Relaxed structures: Pm-3m TmAu(110) on P21/c As2Se3(010)

6 cells of TmAu(110) on 2 of As2Se3(010), with [1-12] along [100]; the film is strained by +0.5% and −0.6% in the plane and +0.2% along its normal. The learned potential PET-MAD placed the film on the substrate, for up to three pairs of terminations. DFT then relaxed up to 6 Å on each side of the interface, with the rest of the substrate held and the rest of the film rigid, and the same atoms of each slab alone.

The interface (40 As, 30 Au, 60 Se and 30 Tm atoms), relaxed in r2SCAN+rVV10:
160
Lattice="8.6126 0 0 -0.1093 12.1222 0 0 0 50.4" pbc="T T F"
Se 2.314 10.37 7.209
Se 6.62 10.37 7.209
Se 2.379 4.961 7.365
Se 6.686 4.961 7.365
As 3.853 12.05 8.059
As 8.16 12.05 8.059
As 3.94 3.297 8.201
As 8.246 3.297 8.201
Se 0.331 7.639 8.258
Se 4.638 7.639 8.258
Se 2.532 1.573 9.198
Se 6.838 1.573 9.198
As 1.745 9.346 9.293
As 6.052 9.346 9.293
As 1.745 6.024 9.411
As 6.051 6.024 9.411
Se 0.171 11.004 10.117
Se 4.478 11.004 10.117
Se 0.216 4.325 10.293
Se 4.523 4.325 10.293
Se 4.123 7.921 12.193
Se 8.43 7.921 12.193
Se 4.177 1.185 12.478
Se 8.484 1.185 12.478
As 2.615 6.195 13.041
As 6.922 6.195 13.041
As 2.608 2.859 13.259
As 6.914 2.859 13.259
Se 1.806 10.65 13.306
Se 6.112 10.65 13.306
Se 4.013 4.589 14.266
Se 8.32 4.589 14.266
As 0.4 8.92 14.312
As 4.707 8.92 14.312
As 0.517 0.134 14.531
As 4.823 0.134 14.531
Se 1.97 7.246 15.093
Se 6.276 7.246 15.093
Se 2.025 1.86 15.378
Se 6.331 1.86 15.378
Se 2.172 10.262 17.184
Se 6.478 10.262 17.184
Se 2.227 4.877 17.469
Se 6.534 4.877 17.469
As 3.68 11.988 18.032
As 7.987 11.988 18.032
As 3.797 3.203 18.25
As 8.103 3.203 18.25
Se 0.184 7.533 18.297
Se 4.49 7.533 18.297
Se 2.392 1.472 19.257
Se 6.698 1.472 19.257
As 1.589 9.264 19.303
As 5.895 9.264 19.303
As 1.582 5.927 19.522
As 5.888 5.927 19.522
Se 0.02 10.938 20.084
Se 4.326 10.938 20.084
Se 0.074 4.201 20.369
Se 4.38 4.201 20.369
Se 4.123 7.921 22.175
Se 8.43 7.921 22.175
Se 4.177 1.185 22.46
Se 8.484 1.185 22.46
As 2.615 6.195 23.023
As 6.922 6.195 23.023
As 2.608 2.859 23.241
As 6.914 2.859 23.241
Se 1.806 10.65 23.288
Se 6.112 10.65 23.288
Se 4.013 4.589 24.248
Se 8.32 4.589 24.248
As 0.4 8.92 24.294
As 4.707 8.92 24.294
As 0.517 0.134 24.513
As 4.823 0.134 24.513
Se 1.97 7.246 25.075
Se 6.276 7.246 25.075
Se 2.025 1.86 25.36
Se 6.331 1.86 25.36
Se 2.154 10.551 27.041
Se 5.795 10.902 27.486
Se 6.815 4.731 27.673
Se 8.245 8.077 27.672
Se 1.914 4.622 27.974
As 3.652 11.885 28.129
As 8.528 3.352 28.538
As 7.563 0.064 28.579
As 3.54 3.121 28.874
Se 4.69 7.383 28.997
As 1.413 8.833 29.091
As 7.058 6.658 29.215
Se 6.357 1.203 30.272
As 5.651 9.159 30.38
Se 2.311 1.698 30.457
Se 3.666 10.604 30.541
Se 0.151 10.333 30.594
Se 4.614 4.351 30.831
Se 8.243 4.227 30.909
As 1.618 6.959 30.868
Tm 4.375 6.857 31.876
Tm 2.094 4.189 32.11
Tm 4.686 0.388 32.403
Tm 7.684 8.4 32.363
Tm 7.673 2.214 32.612
Tm 1.848 10.414 32.74
Au 4.89 3.232 33.143
Au 7.33 5.546 33.06
Au 4.866 9.507 33.124
Au 7.433 11.401 33.09
Au 1.856 1.281 33.153
Au 1.797 7.559 33.257
Au 3.29 5.399 34.746
Au 6.221 7.438 35.029
Au 0.365 3.301 35.141
Au 3.333 11.502 35.143
Au 6.181 1.378 35.175
Au 0.366 9.319 35.169
Tm 0.469 0.279 35.32
Tm 3.294 2.415 35.317
Tm 6.119 4.436 35.336
Tm 0.425 6.287 35.288
Tm 3.37 8.386 35.361
Tm 6.149 10.448 35.357
Tm 4.787 0.324 37.721
Au 1.907 1.335 37.721
Tm 7.639 2.345 37.721
Au 4.759 3.355 37.721
Tm 1.879 4.365 37.721
Au 7.612 5.375 37.721
Tm 4.732 6.385 37.721
Au 1.852 7.396 37.721
Tm 7.585 8.406 37.721
Au 4.705 9.416 37.721
Tm 1.825 10.426 37.721
Au 7.557 11.436 37.721
Tm 0.479 0.321 40.27
Tm 3.332 2.341 40.27
Tm 6.184 4.362 40.27
Tm 0.424 6.382 40.27
Tm 3.277 8.402 40.27
Tm 6.13 10.423 40.27
Au 6.213 1.333 40.465
Au 0.453 3.353 40.465
Au 3.306 5.374 40.465
Au 6.158 7.394 40.465
Au 0.398 9.414 40.465
Au 3.251 11.435 40.465
Au 1.902 1.334 42.656
Au 4.755 3.354 42.656
Au 7.608 5.375 42.656
Au 1.848 7.395 42.656
Au 4.7 9.416 42.656
Au 7.553 11.436 42.656
Tm 4.784 0.322 42.959
Tm 7.637 2.343 42.959
Tm 1.877 4.363 42.959
Tm 4.729 6.383 42.959
Tm 7.582 8.404 42.959
Tm 1.822 10.424 42.959

The strained slab of Pm-3m TmAu(110) alone (30 Au and 30 Tm atoms), relaxed in r2SCAN+rVV10:
60
Lattice="8.6126 0 0 -0.1093 12.1222 0 0 0 24" pbc="T T F"
Tm 4.781 0.374 7.004
Tm 7.634 2.394 7.005
Tm 1.874 4.415 7.005
Tm 4.726 6.436 7.005
Tm 7.58 8.455 7.004
Tm 1.819 10.476 7.005
Au 1.901 1.384 7.243
Au 4.754 3.405 7.243
Au 7.606 5.424 7.243
Au 1.846 7.445 7.243
Au 4.699 9.466 7.243
Au 7.552 11.486 7.243
Tm 0.475 0.373 9.547
Au 6.206 1.383 9.463
Tm 3.327 2.395 9.547
Au 0.445 3.402 9.463
Tm 6.18 4.415 9.547
Au 3.301 5.427 9.463
Tm 0.42 6.434 9.547
Au 6.153 7.445 9.463
Tm 3.272 8.456 9.547
Au 0.391 9.463 9.463
Tm 6.126 10.476 9.546
Au 3.248 11.488 9.463
Tm 4.781 0.374 11.987
Au 1.901 1.384 11.987
Tm 7.634 2.395 11.987
Au 4.754 3.405 11.987
Tm 1.874 4.415 11.987
Au 7.606 5.425 11.987
Tm 4.726 6.436 11.987
Au 1.846 7.446 11.987
Tm 7.579 8.456 11.987
Au 4.699 9.466 11.987
Tm 1.819 10.476 11.987
Au 7.552 11.486 11.987
Tm 0.473 0.371 14.535
Tm 3.326 2.391 14.535
Tm 6.179 4.412 14.535
Tm 0.419 6.432 14.535
Tm 3.271 8.452 14.535
Tm 6.124 10.473 14.535
Au 6.207 1.383 14.731
Au 0.447 3.403 14.731
Au 3.3 5.424 14.731
Au 6.153 7.444 14.731
Au 0.393 9.464 14.731
Au 3.245 11.485 14.731
Au 1.897 1.384 16.922
Au 4.749 3.405 16.922
Au 7.602 5.425 16.922
Au 1.842 7.445 16.922
Au 4.695 9.466 16.922
Au 7.547 11.486 16.922
Tm 4.778 0.372 17.224
Tm 7.631 2.393 17.224
Tm 1.871 4.413 17.224
Tm 4.723 6.433 17.224
Tm 7.576 8.454 17.224
Tm 1.816 10.474 17.224
